Relaxed structures from a DFT study of the gas-phase ligand exchange InCl3 + Zn(C2H5)2 → In(C2H5)Cl2 + Zn(C2H5)Cl

They can include metastable forms and fragments. Learned potentials proposed many of the starting structures.

The products' complex (4 C, 3 Cl, 10 H, 1 In and 1 Zn atoms, singlet), relaxed in ωB97X-D3(BJ):
19
pbc="F F F"
In -2.15 1.075 0.003
Cl -3.089 2.128 -1.832
Cl 0.087 2.195 0.232
Cl -0.909 -0.853 -0.993
Zn 1.049 0.421 -0.901
C -2.872 0.552 1.93
H -3.747 -0.103 1.794
H -3.234 1.473 2.414
C -1.781 -0.129 2.759
H -1.422 -1.052 2.275
H -0.909 0.53 2.9
H -2.152 -0.404 3.76
C 2.831 -0.026 -1.576
H 3.159 0.79 -2.243
H 3.532 -0.013 -0.724
C 2.891 -1.375 -2.304
H 3.908 -1.601 -2.669
H 2.588 -2.208 -1.648
H 2.22 -1.399 -3.179

The reactants' complex (4 C, 3 Cl, 10 H, 1 In and 1 Zn atoms, singlet), relaxed in ωB97X-D3(BJ):
19
pbc="F F F"
In -1.89 -0.115 -1.218
Cl -2.058 0.428 1.02
Cl -0.039 0.825 -2.233
Cl -3.714 -0.767 -2.438
Zn 0.866 -0.107 0.472
C 0.478 -2.008 0.053
H 1.39 -2.384 -0.444
H 0.444 -2.522 1.031
C -0.732 -2.464 -0.766
H -0.79 -3.555 -0.925
H -0.718 -2.071 -1.807
H -1.698 -2.247 -0.26
C 1.66 1.58 1.057
H 2.549 1.755 0.424
H 2.052 1.453 2.083
C 0.737 2.805 1.001
H 0.336 2.967 -0.014
H -0.13 2.695 1.672
H 1.259 3.733 1.293
